Relaxed point defects in ScGe (P63/mmc)

Each is one defect in a periodic cell, named by the atoms that it adds and removes. Nearby atoms may have rearranged, and its site needn't be the most stable one. Unless it was free, the lattice is the bulk crystal's, which may come from another functional.

Ga in place of one Sc atom (GaGe28Sc27), relaxed in r2SCAN:
56
Lattice="-2.1016 -10.9204 0 10.5081 3.6401 0 -4.2032 -7.2802 10.9598" pbc="T T T"
Sc -2.1 -10.893 0.013
Sc -0.014 -7.29 0.013
Sc 6.328 -3.645 0.013
Ge 2.107 -6.073 1.432
Ge -0.002 -2.422 1.43
Ge 4.213 -2.419 1.431
Ge 6.31 1.215 1.423
Ge -0.029 -9.687 1.457
Ge 6.341 -6.042 1.457
Ge 8.412 -2.466 1.459
Ga -2.096 -8.495 2.747
Sc 2.125 -8.489 2.743
Sc 6.304 -8.507 2.741
Sc 0.023 -4.844 2.743
Sc 4.191 -4.838 2.742
Sc 2.103 -1.23 2.743
Sc 6.299 -1.198 2.741
Ge -0.03 -9.686 4.026
Ge -2.095 -6.106 4.028
Ge 6.342 -6.042 4.025
Ge 4.21 -9.706 4.062
Ge 2.109 -6.072 4.053
Ge -0.001 -2.422 4.051
Ge 4.214 -2.418 4.052
Sc -2.099 -10.897 5.47
Sc 2.094 -10.913 5.497
Sc -0.01 -7.288 5.471
Sc 4.215 -7.269 5.496
Sc -2.092 -3.649 5.497
Sc 2.107 -3.638 5.486
Sc 6.325 -3.648 5.471
Ge -0.001 -12.129 6.916
Ge 4.199 -12.132 6.914
Ge -2.1 -8.489 6.932
Ge 2.106 -8.483 6.913
Ge 6.314 -8.5 6.912
Ge 0.008 -4.855 6.917
Ge 4.211 -4.847 6.917
Sc -2.094 -13.347 8.22
Sc 2.098 -13.346 8.22
Sc 0.006 -9.702 8.221
Sc 4.205 -9.699 8.214
Sc -2.095 -6.059 8.221
Sc 2.11 -6.063 8.226
Sc 6.306 -6.073 8.223
Ge -2.094 -15.767 9.53
Ge -4.194 -12.138 9.525
Ge 0.004 -12.124 9.527
Ge 4.205 -12.13 9.508
Ge -2.104 -8.49 9.524
Ge 2.099 -8.491 9.53
Ge 4.215 -4.855 9.531
Sc 0.013 -14.55 10.946
Sc -0.003 -7.275 10.945
Sc 4.211 -7.291 10.946
Sc -2.099 -10.92 10.957

Ga in place of one Ge atom (GaGe27Sc28), relaxed in r2SCAN:
56
Lattice="-2.1016 -10.9204 0 10.5081 3.6401 0 -4.2032 -7.2802 10.9598" pbc="T T T"
Sc 0.002 -7.278 0.004
Sc 4.21 -7.278 0.003
Sc 2.107 -3.619 -0.001
Sc 6.312 -3.639 0.004
Sc 0.02 -0.005 -0.001
Sc 4.191 -0.005 0
Sc 8.41 0.001 0.005
Ge 0.004 -9.7 1.444
Ge 2.109 -6.059 1.433
Ge 6.316 -6.069 1.435
Ge 0.002 -2.427 1.443
Ge 4.209 -2.423 1.443
Ge 8.409 -2.426 1.441
Ge 6.304 1.213 1.437
Sc 2.104 -8.493 2.742
Sc 6.306 -8.49 2.742
Sc 0.001 -4.857 2.74
Sc 4.218 -4.854 2.737
Sc 2.104 -1.204 2.74
Sc 6.313 -1.211 2.745
Sc -2.096 -8.492 2.752
Ge 4.207 -9.705 4.048
Ge 2.117 -6.059 4.037
Ge 0.003 -2.434 4.042
Ge 4.203 -2.421 4.042
Ge 0 -9.699 4.064
Ge -2.097 -6.072 4.062
Ge 6.318 -6.063 4.059
Sc -4.199 -14.557 5.486
Sc -2.097 -10.953 5.468
Sc 2.106 -10.919 5.485
Sc 0.036 -7.258 5.469
Sc 4.206 -7.278 5.484
Sc 2.106 -3.638 5.483
Sc 6.279 -3.622 5.469
Ge 0.006 -12.136 6.922
Ge 4.204 -12.127 6.922
Ga -2.1 -8.491 6.868
Ge 2.109 -8.491 6.922
Ge 6.306 -8.495 6.922
Ge 4.201 -4.851 6.922
Ge 0.007 -4.845 6.922
Sc -2.098 -13.34 8.226
Sc 2.109 -13.347 8.226
Sc 0.002 -9.703 8.217
Sc 4.207 -9.703 8.228
Sc -2.098 -6.066 8.218
Sc 2.102 -6.065 8.226
Sc 6.311 -6.063 8.216
Ge -2.099 -15.771 9.526
Ge -4.199 -12.128 9.527
Ge 0.007 -12.129 9.525
Ge 4.209 -12.133 9.524
Ge -2.097 -8.491 9.507
Ge 2.103 -8.491 9.527
Ge 4.209 -4.854 9.526
